Relaxed structures from a DFT study of interstitial C at the 1/2⟨110⟩ 60° dislocation in Ir (Fm-3m)

They can include metastable forms and reference structures, such as a clean host or a free molecule. Learned potentials proposed many of the starting structures, and made any amorphous part.

The defect in the dipole's cell (CIr630), relaxed in PBEsol with the first 420 atoms held:
631
Lattice="41.2196 0 -0.6772 1.2199 26.5685 0.7014 0 0 8.1259" pbc="T T T"
Ir 24.336 1.26 -0.314
Ir 26.027 3.374 -0.24
Ir 32.51 5.323 -0.163
Ir 27.737 5.492 -0.171
Ir 22.82 5.698 -0.175
Ir 37.247 5.254 -0.142
Ir 34.148 7.5 -0.118
Ir 38.822 7.468 -0.115
Ir 29.502 7.641 -0.119
Ir 24.94 7.872 -0.109
Ir 20.484 8.04 -0.073
Ir 40.367 9.702 -0.11
Ir 31.114 9.81 -0.072
Ir 26.536 10.019 -0.053
Ir 16.011 7.983 0.024
Ir 21.998 10.23 -0.01
Ir 28.119 12.183 -0.007
Ir 23.564 12.403 0.025
Ir 17.475 10.246 0.074
Ir 19.005 12.484 0.07
Ir 25.146 14.57 0.064
Ir 15.953 14.682 0.139
Ir 20.551 14.695 0.09
Ir 22.118 16.889 0.12
Ir 12.946 10.178 0.213
Ir 14.444 12.432 0.158
Ir 11.351 14.57 0.23
Ir 23.715 19.074 0.159
Ir 25.382 21.24 0.206
Ir 11.497 7.925 0.259
Ir 9.859 12.287 0.304
Ir 23.893 25.694 0.313
Ir 8.376 9.992 0.387
Ir 5.27 12.09 0.448
Ir 6.76 14.384 0.36
Ir 2.274 7.549 0.544
Ir 6.922 7.704 0.468
Ir 3.773 9.811 0.503
Ir 2.463 0.949 0.604
Ir 3.997 3.19 0.607
Ir 0.762 5.301 0.563
Ir 5.506 5.436 0.586
Ir 7.292 1.122 0.678
Ir 8.803 3.365 0.669
Ir 10.305 5.602 0.677
Ir 12.145 1.304 0.775
Ir 17.028 1.386 0.948
Ir 13.699 3.519 0.879
Ir 21.9 1.357 1.022
Ir 18.641 3.585 1.041
Ir 26.766 1.15 1.052
Ir 28.447 3.265 1.122
Ir 23.597 3.489 1.104
Ir 15.245 5.711 1.092
Ir 34.88 5.274 1.2
Ir 39.614 5.263 1.228
Ir 30.131 5.398 1.186
Ir 25.317 5.599 1.183
Ir 20.22 5.746 1.175
Ir 36.484 7.469 1.239
Ir 41.159 7.496 1.235
Ir 31.819 7.558 1.235
Ir 27.206 7.746 1.238
Ir 18.258 8.008 1.315
Ir 22.705 7.995 1.259
Ir 33.421 9.737 1.276
Ir 28.818 9.905 1.289
Ir 24.265 10.141 1.319
Ir 19.733 10.259 1.379
Ir 25.842 12.299 1.363
Ir 21.284 12.469 1.398
Ir 27.432 14.466 1.405
Ir 22.851 14.649 1.43
Ir 6.988 25.452 1.382
Ir 13.752 7.978 1.495
Ir 15.216 10.219 1.49
Ir 16.726 12.467 1.462
Ir 13.652 14.636 1.533
Ir 18.251 14.704 1.465
Ir 24.428 16.827 1.468
Ir 15.171 16.891 1.512
Ir 19.802 16.921 1.481
Ir 12.038 19.034 1.535
Ir 16.707 19.131 1.51
Ir 21.382 19.122 1.511
Ir 8.789 21.141 1.481
Ir 13.537 21.285 1.504
Ir 18.272 21.353 1.531
Ir 10.291 23.387 1.456
Ir 15.081 23.522 1.514
Ir 11.82 25.629 1.454
Ir 12.154 12.372 1.579
Ir 9.054 14.484 1.645
Ir 10.546 16.768 1.584
Ir 7.398 18.868 1.626
Ir 23.007 21.306 1.554
Ir 24.653 23.467 1.613
Ir 19.867 23.557 1.579
Ir 16.652 25.742 1.564
Ir 21.483 25.749 1.647
Ir 9.222 7.81 1.74
Ir 10.664 10.097 1.656
Ir 7.565 12.187 1.735
Ir 5.95 16.577 1.71
Ir 26.309 25.604 1.682
Ir 6.079 9.893 1.807
Ir 4.466 14.286 1.794
Ir 1.602 3.119 1.934
Ir 3.131 5.362 1.928
Ir 4.603 7.618 1.871
Ir 1.461 9.747 1.895
Ir 2.972 12.011 1.86
Ir 4.875 1.031 1.997
Ir 6.399 3.274 1.99
Ir 7.892 5.521 1.958
Ir 9.719 1.218 2.072
Ir 11.224 3.461 2.081
Ir 14.583 1.353 2.225
Ir 19.468 1.397 2.347
Ir 16.165 3.555 2.34
Ir 12.782 5.647 2.277
Ir 24.336 1.26 2.395
Ir 21.138 3.581 2.435
Ir 26.027 3.374 2.469
Ir 32.51 5.323 2.546
Ir 27.737 5.492 2.538
Ir 17.706 5.741 2.507
Ir 22.82 5.698 2.534
Ir 37.247 5.254 2.567
Ir 34.148 7.5 2.59
Ir 38.822 7.468 2.594
Ir 29.502 7.641 2.589
Ir 24.94 7.872 2.6
Ir 20.484 8.04 2.636
Ir 40.367 9.702 2.598
Ir 31.114 9.81 2.636
Ir 16.011 7.983 2.732
Ir 26.536 10.019 2.656
Ir 21.998 10.23 2.698
Ir 28.119 12.183 2.702
Ir 23.564 12.403 2.733
Ir 17.475 10.246 2.783
Ir 19.005 12.484 2.778
Ir 25.146 14.57 2.772
Ir 15.953 14.682 2.848
Ir 20.551 14.695 2.799
Ir 17.486 16.921 2.847
Ir 22.118 16.889 2.828
Ir 6.395 21.055 2.807
Ir 11.166 21.22 2.848
Ir 7.888 23.301 2.78
Ir 12.688 23.464 2.837
Ir 9.407 25.544 2.772
Ir 12.946 10.178 2.922
Ir 14.444 12.432 2.867
Ir 11.351 14.57 2.938
Ir 12.857 16.839 2.896
Ir 9.711 18.96 2.923
Ir 14.371 19.093 2.871
Ir 19.045 19.142 2.863
Ir 23.715 19.074 2.867
Ir 25.382 21.24 2.915
Ir 15.905 21.333 2.87
Ir 20.639 21.343 2.898
Ir 17.475 23.554 2.904
Ir 14.233 25.7 2.857
Ir 11.497 7.925 2.968
Ir 9.859 12.287 3.013
Ir 8.244 16.68 2.993
Ir 22.258 23.529 2.953
Ir 23.893 25.694 3.022
Ir 19.07 25.762 2.969
Ir 8.376 9.992 3.096
Ir 6.76 14.384 3.069
Ir 6.922 7.704 3.177
Ir 3.773 9.811 3.212
Ir 5.27 12.09 3.156
Ir 2.463 0.949 3.312
Ir 3.997 3.19 3.316
Ir 0.762 5.301 3.272
Ir 5.506 5.436 3.295
Ir 2.274 7.549 3.253
Ir 7.292 1.122 3.386
Ir 8.803 3.365 3.377
Ir 10.305 5.602 3.386
Ir 12.145 1.304 3.484
Ir 13.699 3.519 3.587
Ir 17.028 1.386 3.657
Ir 21.9 1.357 3.731
Ir 18.641 3.585 3.749
Ir 26.766 1.15 3.761
Ir 28.447 3.265 3.831
Ir 23.597 3.489 3.813
Ir 15.245 5.711 3.801
Ir 34.88 5.274 3.908
Ir 39.614 5.263 3.937
Ir 30.131 5.398 3.894
Ir 25.317 5.599 3.892
Ir 20.22 5.746 3.883
Ir 36.484 7.469 3.947
Ir 41.159 7.496 3.944
Ir 31.819 7.558 3.943
Ir 27.206 7.746 3.947
Ir 18.258 8.008 4.023
Ir 22.705 7.995 3.968
Ir 33.421 9.737 3.985
Ir 28.818 9.905 3.998
Ir 24.265 10.141 4.028
Ir 19.733 10.259 4.088
Ir 25.842 12.299 4.071
Ir 21.284 12.469 4.106
Ir 27.432 14.466 4.114
Ir 22.851 14.649 4.139
Ir 6.988 25.452 4.091
Ir 13.752 7.978 4.203
Ir 15.216 10.219 4.199
Ir 16.726 12.467 4.17
Ir 13.652 14.636 4.241
Ir 18.251 14.704 4.174
Ir 24.428 16.827 4.177
Ir 15.171 16.891 4.221
Ir 19.802 16.921 4.19
Ir 12.038 19.034 4.244
Ir 16.707 19.132 4.218
Ir 21.382 19.122 4.219
Ir 8.789 21.141 4.19
Ir 13.537 21.285 4.213
Ir 18.272 21.353 4.239
Ir 10.291 23.387 4.164
Ir 15.081 23.522 4.222
Ir 11.82 25.629 4.163
Ir 12.154 12.372 4.288
Ir 10.546 16.768 4.292
Ir 7.398 18.868 4.335
Ir 23.007 21.306 4.263
Ir 24.653 23.467 4.322
Ir 19.867 23.557 4.287
Ir 16.652 25.742 4.273
Ir 9.222 7.81 4.449
Ir 10.664 10.097 4.365
Ir 7.565 12.187 4.444
Ir 9.054 14.484 4.353
Ir 5.95 16.577 4.419
Ir 26.309 25.604 4.39
Ir 21.483 25.749 4.355
Ir 6.079 9.893 4.516
Ir 4.466 14.286 4.503
Ir 1.602 3.119 4.642
Ir 3.131 5.362 4.637
Ir 4.603 7.618 4.579
Ir 1.461 9.747 4.604
Ir 2.972 12.011 4.569
Ir 4.875 1.031 4.705
Ir 6.399 3.274 4.699
Ir 7.892 5.521 4.667
Ir 9.719 1.218 4.78
Ir 11.224 3.461 4.79
Ir 14.583 1.353 4.933
Ir 16.165 3.555 5.048
Ir 12.782 5.647 4.985
Ir 24.336 1.26 5.103
Ir 19.468 1.397 5.056
Ir 21.138 3.581 5.144
Ir 26.027 3.374 5.178
Ir 27.737 5.492 5.246
Ir 17.706 5.741 5.216
Ir 22.82 5.698 5.243
Ir 32.51 5.323 5.254
Ir 37.247 5.254 5.275
Ir 34.148 7.5 5.299
Ir 38.822 7.468 5.302
Ir 29.502 7.641 5.298
Ir 24.94 7.872 5.308
Ir 20.484 8.04 5.344
Ir 40.367 9.702 5.307
Ir 31.114 9.81 5.345
Ir 16.011 7.983 5.441
Ir 26.536 10.019 5.365
Ir 21.998 10.23 5.407
Ir 28.119 12.183 5.411
Ir 23.564 12.403 5.442
Ir 17.475 10.246 5.492
Ir 19.005 12.484 5.487
Ir 25.146 14.57 5.481
Ir 20.551 14.695 5.508
Ir 22.118 16.889 5.537
Ir 6.395 21.055 5.516
Ir 7.888 23.301 5.489
Ir 12.688 23.464 5.546
Ir 9.407 25.544 5.481
Ir 12.946 10.178 5.63
Ir 14.444 12.432 5.576
Ir 11.351 14.57 5.647
Ir 15.953 14.682 5.556
Ir 12.857 16.839 5.605
Ir 17.486 16.921 5.556
Ir 9.711 18.96 5.631
Ir 14.371 19.093 5.58
Ir 19.045 19.142 5.572
Ir 23.715 19.074 5.576
Ir 11.166 21.22 5.557
Ir 25.382 21.24 5.623
Ir 15.905 21.333 5.579
Ir 20.639 21.343 5.607
Ir 17.475 23.554 5.613
Ir 14.233 25.7 5.565
Ir 11.497 7.925 5.676
Ir 9.859 12.287 5.722
Ir 8.244 16.68 5.702
Ir 22.258 23.529 5.662
Ir 23.893 25.694 5.73
Ir 19.07 25.762 5.678
Ir 8.376 9.992 5.804
Ir 6.76 14.384 5.778
Ir 6.922 7.704 5.885
Ir 3.773 9.811 5.921
Ir 5.27 12.09 5.865
Ir 2.463 0.949 6.021
Ir 3.997 3.19 6.024
Ir 0.762 5.301 5.981
Ir 5.506 5.436 6.003
Ir 2.274 7.549 5.961
Ir 7.292 1.122 6.095
Ir 8.803 3.365 6.086
Ir 10.305 5.602 6.094
Ir 12.145 1.304 6.192
Ir 13.699 3.519 6.296
Ir 17.028 1.386 6.366
Ir 21.9 1.357 6.439
Ir 26.766 1.15 6.47
Ir 28.447 3.265 6.539
Ir 23.597 3.489 6.521
Ir 18.641 3.585 6.458
Ir 15.245 5.711 6.509
Ir 34.88 5.274 6.617
Ir 39.614 5.263 6.645
Ir 30.131 5.398 6.603
Ir 25.317 5.599 6.6
Ir 20.22 5.746 6.592
Ir 36.484 7.469 6.656
Ir 41.159 7.496 6.652
Ir 31.819 7.558 6.652
Ir 27.206 7.746 6.655
Ir 18.258 8.008 6.732
Ir 22.705 7.995 6.677
Ir 33.421 9.737 6.694
Ir 28.818 9.905 6.707
Ir 24.265 10.141 6.737
Ir 19.733 10.259 6.796
Ir 25.842 12.299 6.78
Ir 21.284 12.469 6.815
Ir 27.432 14.466 6.823
Ir 22.851 14.649 6.848
Ir 6.988 25.452 6.799
Ir 13.752 7.978 6.912
Ir 15.216 10.219 6.908
Ir 16.726 12.467 6.879
Ir 18.251 14.704 6.882
Ir 24.428 16.827 6.886
Ir 15.171 16.891 6.929
Ir 19.802 16.921 6.899
Ir 16.707 19.132 6.927
Ir 21.382 19.122 6.928
Ir 8.789 21.141 6.899
Ir 13.537 21.285 6.922
Ir 18.272 21.353 6.948
Ir 10.291 23.387 6.873
Ir 15.081 23.522 6.931
Ir 11.82 25.629 6.871
Ir 12.154 12.372 6.997
Ir 13.652 14.636 6.95
Ir 10.546 16.768 7.001
Ir 7.398 18.868 7.043
Ir 12.038 19.034 6.952
Ir 23.007 21.306 6.971
Ir 24.653 23.467 7.03
Ir 19.867 23.557 6.996
Ir 16.652 25.742 6.982
Ir 10.664 10.097 7.074
Ir 9.054 14.484 7.062
Ir 5.95 16.577 7.128
Ir 26.309 25.604 7.099
Ir 21.483 25.749 7.064
Ir 9.222 7.81 7.158
Ir 6.079 9.893 7.224
Ir 7.565 12.187 7.153
Ir 4.466 14.286 7.211
Ir 3.131 5.362 7.346
Ir 4.603 7.618 7.288
Ir 1.461 9.747 7.313
Ir 2.972 12.011 7.277
Ir 4.875 1.031 7.414
Ir 1.602 3.119 7.351
Ir 6.399 3.274 7.407
Ir 7.892 5.521 7.376
Ir 9.719 1.218 7.489
Ir 11.224 3.461 7.498
Ir 14.583 1.353 7.642
Ir 12.782 5.647 7.694
Ir 19.468 1.397 7.765
Ir 16.165 3.555 7.757
Ir 21.138 3.581 7.852
Ir 17.706 5.741 7.925
Ir 6.395 21.055 8.225
Ir 7.888 23.301 8.198
Ir 9.407 25.544 8.19
Ir 12.857 16.839 8.313
Ir 17.486 16.921 8.265
Ir 9.711 18.96 8.34
Ir 14.371 19.093 8.289
Ir 19.045 19.142 8.28
Ir 11.166 21.22 8.266
Ir 15.905 21.333 8.287
Ir 20.639 21.343 8.316
Ir 12.688 23.464 8.254
Ir 17.475 23.554 8.321
Ir 14.233 25.7 8.274
Ir 8.244 16.68 8.411
Ir 22.258 23.529 8.371
Ir 19.07 25.762 8.387
Ir 34.017 0.861 -0.258
Ir 29.183 1.051 -0.292
Ir 38.851 0.85 -0.178
Ir 35.645 3.047 -0.188
Ir 30.855 3.173 -0.224
Ir 40.425 3.068 -0.128
Ir 35.734 9.691 -0.085
Ir 37.293 11.892 -0.065
Ir 38.83 14.118 -0.055
Ir 40.349 16.36 -0.079
Ir 41.827 18.597 -0.081
Ir 32.691 11.985 -0.032
Ir 34.27 14.157 0.001
Ir 29.71 14.351 0.036
Ir 35.839 16.326 0.026
Ir 31.295 16.519 0.079
Ir 26.732 16.739 0.107
Ir 37.36 18.514 0.066
Ir 32.897 18.691 0.139
Ir 28.35 18.905 0.156
Ir 34.665 20.745 0.2
Ir 30.097 21.058 0.21
C 36.55 21.104 0.236
Ir 40.351 20.872 0.324
Ir 36.845 23.077 0.349
Ir 31.857 23.184 0.278
Ir 27.041 23.384 0.268
Ir 28.721 25.506 0.338
Ir 3.669 16.474 0.441
Ir 33.564 25.292 0.361
Ir 2.176 14.204 0.512
Ir 41.825 23.086 0.506
Ir 38.518 25.202 0.456
Ir 0.673 11.947 0.551
Ir 36.425 0.822 1.13
Ir 31.602 0.949 1.074
Ir 33.256 3.091 1.144
Ir 38.031 3.042 1.192
Ir 38.051 9.677 1.259
Ir 34.99 11.922 1.308
Ir 39.593 11.905 1.263
Ir 30.402 12.075 1.335
Ir 36.553 14.104 1.332
Ir 41.11 14.149 1.25
Ir 38.096 16.33 1.34
Ir 3.982 20.987 1.338
Ir 2.145 25.291 1.28
Ir 31.99 14.251 1.374
Ir 33.564 16.406 1.413
Ir 39.578 18.605 1.388
Ir 5.486 23.211 1.39
Ir 29.022 16.637 1.451
Ir 35.138 18.53 1.466
Ir 30.636 18.795 1.504
Ir 26.04 18.997 1.513
Ir 37.924 20.824 1.597
Ir 32.421 20.957 1.589
Ir 27.731 21.152 1.563
Ir 34.29 23.066 1.646
Ir 29.436 23.286 1.628
Ir 31.137 25.404 1.702
Ir 2.847 18.651 1.843
Ir 39.406 23.026 1.802
Ir 36.014 25.189 1.75
Ir 0.052 0.893 1.913
Ir 1.395 16.398 1.878
Ir 40.924 25.242 1.871
Ir 29.182 1.053 2.416
Ir 38.837 0.839 2.531
Ir 34.02 0.86 2.453
Ir 35.644 3.046 2.521
Ir 30.855 3.173 2.485
Ir 1.515 20.932 2.472
Ir 40.421 3.064 2.581
Ir 35.733 9.69 2.623
Ir 37.294 11.89 2.643
Ir 40.351 16.357 2.627
Ir 41.826 18.597 2.63
Ir 32.692 11.986 2.677
Ir 38.83 14.114 2.654
Ir 34.27 14.157 2.709
Ir 29.712 14.355 2.745
Ir 35.839 16.326 2.74
Ir 3.056 23.128 2.665
Ir 4.566 25.36 2.695
Ir 31.3 16.523 2.789
Ir 26.731 16.739 2.816
Ir 37.334 18.568 2.794
Ir 32.905 18.688 2.845
Ir 28.349 18.905 2.865
Ir 34.865 20.816 2.92
Ir 30.083 21.056 2.931
Ir 31.849 23.188 2.989
Ir 27.04 23.385 2.977
Ir 28.72 25.507 3.046
Ir 3.67 16.473 3.149
Ir 5.112 18.754 3.075
Ir 40.363 20.873 3.054
Ir 36.75 22.918 3.058
Ir 33.567 25.296 3.071
Ir 2.177 14.204 3.221
Ir 41.832 23.082 3.223
Ir 38.453 25.168 3.159
Ir 0.673 11.947 3.26
Ir 36.425 0.819 3.839
Ir 31.605 0.95 3.783
Ir 38.029 3.04 3.902
Ir 33.252 3.099 3.852
Ir 38.051 9.677 3.968
Ir 34.991 11.921 4.016
Ir 39.594 11.902 3.972
Ir 30.402 12.075 4.043
Ir 36.553 14.099 4.04
Ir 41.11 14.148 3.959
Ir 38.098 16.333 4.041
Ir 3.983 20.99 4.043
Ir 2.144 25.292 3.989
Ir 31.99 14.25 4.083
Ir 33.567 16.41 4.121
Ir 39.574 18.599 4.088
Ir 5.493 23.212 4.098
Ir 29.022 16.636 4.159
Ir 35.131 18.546 4.175
Ir 30.636 18.792 4.21
Ir 26.038 18.996 4.222
Ir 37.881 20.832 4.29
Ir 32.472 20.961 4.271
Ir 27.721 21.154 4.273
Ir 29.442 23.29 4.337
Ir 34.309 23.06 4.352
Ir 31.14 25.407 4.41
Ir 2.853 18.649 4.547
Ir 39.359 23.018 4.5
Ir 36.014 25.186 4.458
Ir 0.05 0.891 4.62
Ir 1.396 16.398 4.587
Ir 40.92 25.239 4.579
Ir 29.182 1.053 5.126
Ir 38.835 0.838 5.237
Ir 34.02 0.861 5.156
Ir 35.644 3.046 5.229
Ir 30.855 3.173 5.193
Ir 1.583 20.939 5.196
Ir 40.421 3.064 5.289
Ir 35.733 9.691 5.332
Ir 40.351 16.36 5.337
Ir 41.83 18.602 5.333
Ir 37.294 11.89 5.352
Ir 32.692 11.986 5.385
Ir 38.83 14.118 5.36
Ir 34.27 14.159 5.419
Ir 35.84 16.328 5.442
Ir 3.073 23.14 5.376
Ir 4.576 25.364 5.404
Ir 29.712 14.355 5.454
Ir 31.299 16.523 5.497
Ir 26.731 16.739 5.524
Ir 37.337 18.568 5.492
Ir 32.903 18.687 5.552
Ir 28.349 18.905 5.573
Ir 34.871 20.812 5.614
Ir 30.08 21.054 5.613
Ir 40.377 20.875 5.715
Ir 36.74 22.912 5.721
Ir 31.85 23.188 5.696
Ir 27.04 23.385 5.685
Ir 5.111 18.753 5.787
Ir 33.566 25.296 5.779
Ir 28.721 25.507 5.754
Ir 2.176 14.204 5.929
Ir 3.669 16.474 5.859
Ir 41.832 23.089 5.92
Ir 38.448 25.164 5.867
Ir 0.673 11.947 5.969
Ir 36.422 0.819 6.546
Ir 31.602 0.95 6.492
Ir 38.031 3.041 6.61
Ir 33.255 3.091 6.561
Ir 38.051 9.678 6.677
Ir 34.991 11.922 6.725
Ir 39.593 11.906 6.681
Ir 36.553 14.104 6.747
Ir 41.11 14.15 6.667
Ir 38.098 16.332 6.746
Ir 3.974 20.99 6.749
Ir 2.148 25.293 6.694
Ir 30.403 12.076 6.751
Ir 31.99 14.251 6.792
Ir 33.564 16.407 6.83
Ir 39.584 18.608 6.79
Ir 5.489 23.211 6.808
Ir 29.022 16.636 6.868
Ir 35.132 18.539 6.881
Ir 30.637 18.795 6.918
Ir 26.039 18.996 6.93
Ir 37.906 20.796 6.962
Ir 32.414 20.949 6.952
Ir 27.73 21.152 6.982
Ir 29.436 23.286 7.046
Ir 34.292 23.063 7.059
Ir 31.137 25.403 7.118
Ir 39.412 23.025 7.198
Ir 36.005 25.186 7.161
Ir 0.053 0.893 7.328
Ir 1.395 16.4 7.296
Ir 2.848 18.651 7.26
Ir 40.931 25.246 7.285
Ir 1.517 20.937 7.893
Ir 3.059 23.128 8.085
Ir 4.566 25.361 8.112
Ir 5.11 18.754 8.494

The defect in the perfect supercell (CIr243), relaxed in PBEsol with the first 33 atoms held:
244
Lattice="21.1117 0 1.3543 11.7287 19.9043 1.3543 0 0 8.1259" pbc="T T T"
Ir 5.473 4.423 1.354
Ir 7.037 6.635 1.354
Ir 14.856 11.058 1.354
Ir 4.692 6.635 2.709
Ir 23.457 6.635 2.709
Ir 10.947 8.846 2.709
Ir 20.33 8.846 2.709
Ir 17.202 11.058 2.709
Ir 5.473 4.423 4.063
Ir 7.037 6.635 4.063
Ir 22.676 8.846 4.063
Ir 14.856 11.058 4.063
Ir 19.548 11.058 4.063
Ir 16.42 13.27 4.063
Ir 4.692 6.635 5.417
Ir 23.457 6.635 5.417
Ir 10.947 8.846 5.417
Ir 20.33 8.846 5.417
Ir 17.202 11.058 5.417
Ir 5.473 4.423 6.772
Ir 7.037 6.635 6.772
Ir 22.676 8.846 6.772
Ir 14.856 11.058 6.772
Ir 19.548 11.058 6.772
Ir 16.42 13.27 6.772
Ir 4.692 6.635 8.126
Ir 23.457 6.635 8.126
Ir 10.947 8.846 8.126
Ir 20.33 8.846 8.126
Ir 17.202 11.058 8.126
Ir 22.676 8.846 9.48
Ir 19.548 11.058 9.48
Ir 16.42 13.27 9.48
Ir 11.711 0 1.349
Ir 16.466 0.066 1.283
Ir 13.287 2.228 1.349
Ir 2.35 0.001 1.355
Ir 7.033 0.001 1.355
Ir 3.911 2.213 1.355
Ir 8.597 2.214 1.355
Ir 17.995 2.229 1.356
Ir 10.162 4.426 1.355
Ir 14.854 4.437 1.351
Ir 11.727 6.639 1.354
Ir 16.42 6.64 1.355
Ir 8.602 8.844 1.355
Ir 13.292 8.849 1.355
Ir 10.167 11.054 1.354
Ir 11.731 13.267 1.354
Ir 13.295 15.479 1.354
Ir 26.54 17.627 2.637
Ir 0.013 0.002 2.713
Ir 4.692 0 2.708
Ir 9.373 0.001 2.71
Ir 18.808 0.015 2.708
Ir 13.982 0.065 2.71
Ir 1.568 2.213 2.709
Ir 6.254 2.212 2.709
Ir 10.939 2.217 2.709
Ir 20.339 2.221 2.709
Ir 15.639 2.258 2.709
Ir 3.129 4.424 2.709
Ir 7.817 4.424 2.709
Ir 12.506 4.433 2.709
Ir 17.207 4.436 2.709
Ir 21.896 4.426 2.709
Ir 9.381 6.635 2.709
Ir 14.073 6.64 2.709
Ir 18.768 6.639 2.709
Ir 6.256 8.844 2.709
Ir 15.638 8.849 2.709
Ir 25.021 8.845 2.709
Ir 7.821 11.053 2.709
Ir 12.512 11.057 2.709
Ir 21.891 11.054 2.709
Ir 26.585 11.053 2.709
Ir 9.387 13.26 2.708
Ir 14.076 13.268 2.708
Ir 18.765 13.269 2.709
Ir 23.453 13.264 2.707
Ir 28.151 13.256 2.705
Ir 10.954 15.476 2.708
Ir 15.639 15.481 2.708
Ir 20.326 15.479 2.709
Ir 25.008 15.463 2.711
Ir 29.718 15.463 2.701
Ir 12.52 17.692 2.708
Ir 17.201 17.692 2.709
Ir 21.881 17.691 2.705
Ir 31.294 17.692 2.702
Ir 2.353 0 4.063
Ir 7.034 0.001 4.063
Ir 11.711 0 4.07
Ir 16.464 0.066 4.135
Ir 3.91 2.212 4.063
Ir 8.598 2.214 4.064
Ir 13.286 2.229 4.071
Ir 17.996 2.229 4.061
Ir 10.162 4.426 4.064
Ir 14.854 4.437 4.067
Ir 19.552 4.429 4.065
Ir 11.727 6.639 4.063
Ir 16.42 6.64 4.063
Ir 21.114 6.638 4.063
Ir 8.602 8.844 4.062
Ir 13.292 8.849 4.062
Ir 17.984 8.847 4.063
Ir 10.167 11.054 4.063
Ir 24.237 11.053 4.063
Ir 11.731 13.267 4.063
Ir 21.108 13.266 4.063
Ir 25.797 13.257 4.063
Ir 27.366 15.434 4.063
Ir 13.296 15.479 4.063
Ir 17.983 15.48 4.063
Ir 22.666 15.472 4.063
Ir 29.023 17.627 4.062
Ir 14.86 17.692 4.063
Ir 19.543 17.692 4.063
Ir 24.197 17.678 4.064
C 27.367 18.799 4.063
Ir 0.007 0.004 5.417
Ir 4.693 0 5.417
Ir 9.375 0.003 5.418
Ir 14.051 0.017 5.442
Ir 18.784 0.002 5.419
Ir 1.568 2.212 5.417
Ir 6.254 2.212 5.418
Ir 10.939 2.217 5.42
Ir 15.633 2.231 5.42
Ir 20.338 2.218 5.419
Ir 3.129 4.424 5.417
Ir 7.817 4.424 5.418
Ir 12.506 4.432 5.418
Ir 17.205 4.433 5.419
Ir 21.896 4.426 5.418
Ir 9.382 6.635 5.418
Ir 14.071 6.643 5.417
Ir 18.767 6.639 5.418
Ir 6.255 8.844 5.418
Ir 15.638 8.849 5.418
Ir 25.022 8.845 5.417
Ir 7.822 11.05 5.417
Ir 12.511 11.058 5.417
Ir 21.892 11.054 5.417
Ir 26.585 11.053 5.417
Ir 9.387 13.262 5.417
Ir 14.076 13.269 5.417
Ir 18.765 13.269 5.417
Ir 23.453 13.263 5.419
Ir 28.151 13.256 5.421
Ir 10.955 15.475 5.419
Ir 15.639 15.481 5.417
Ir 20.325 15.479 5.417
Ir 25.009 15.463 5.416
Ir 29.718 15.464 5.423
Ir 12.519 17.69 5.417
Ir 17.202 17.692 5.417
Ir 21.88 17.691 5.421
Ir 31.294 17.692 5.423
Ir 26.539 17.627 5.489
Ir 2.352 0 6.771
Ir 7.031 0 6.772
Ir 11.712 0.002 6.773
Ir 16.419 0 6.772
Ir 3.911 2.212 6.772
Ir 8.596 2.213 6.772
Ir 13.285 2.228 6.773
Ir 17.99 2.22 6.772
Ir 10.162 4.427 6.772
Ir 14.857 4.432 6.772
Ir 19.551 4.428 6.772
Ir 11.726 6.642 6.772
Ir 16.419 6.64 6.772
Ir 21.113 6.636 6.772
Ir 8.602 8.843 6.772
Ir 13.292 8.85 6.772
Ir 17.984 8.848 6.772
Ir 10.167 11.051 6.772
Ir 24.238 11.054 6.772
Ir 11.731 13.265 6.772
Ir 21.109 13.267 6.772
Ir 25.8 13.259 6.773
Ir 13.297 15.48 6.771
Ir 17.983 15.481 6.772
Ir 22.667 15.475 6.773
Ir 27.371 15.461 6.774
Ir 14.863 17.693 6.771
Ir 19.541 17.692 6.772
Ir 24.22 17.691 6.774
Ir 28.953 17.677 6.795
Ir 0.013 0.002 8.123
Ir 4.691 0.001 8.127
Ir 9.374 0.002 8.127
Ir 14.053 0.016 8.103
Ir 18.785 0.002 8.123
Ir 1.568 2.213 8.126
Ir 6.254 2.212 8.126
Ir 10.938 2.217 8.125
Ir 15.634 2.231 8.124
Ir 20.337 2.218 8.125
Ir 3.128 4.424 8.126
Ir 7.817 4.424 8.127
Ir 12.506 4.431 8.127
Ir 17.205 4.433 8.125
Ir 21.896 4.426 8.126
Ir 9.382 6.635 8.126
Ir 14.072 6.643 8.127
Ir 18.767 6.638 8.126
Ir 6.256 8.844 8.126
Ir 15.638 8.849 8.126
Ir 25.021 8.845 8.126
Ir 7.822 11.05 8.127
Ir 12.511 11.058 8.126
Ir 21.893 11.056 8.126
Ir 26.586 11.053 8.126
Ir 9.387 13.261 8.126
Ir 14.076 13.269 8.126
Ir 18.764 13.269 8.126
Ir 23.454 13.265 8.126
Ir 28.148 13.261 8.126
Ir 10.954 15.476 8.123
Ir 15.639 15.48 8.126
Ir 20.325 15.48 8.127
Ir 25.015 15.473 8.126
Ir 29.72 15.465 8.125
Ir 12.518 17.69 8.126
Ir 17.2 17.692 8.127
Ir 21.887 17.689 8.126
Ir 26.586 17.693 8.126
Ir 31.293 17.691 8.125
Ir 19.552 4.429 9.479
Ir 21.114 6.638 9.481
Ir 17.984 8.848 9.481
Ir 24.238 11.054 9.48
Ir 21.109 13.267 9.48
Ir 25.8 13.259 9.479
Ir 17.983 15.48 9.48
Ir 22.667 15.475 9.479
Ir 27.372 15.461 9.478
Ir 14.859 17.692 9.48
Ir 19.54 17.693 9.48
Ir 24.221 17.691 9.479
Ir 28.953 17.676 9.456
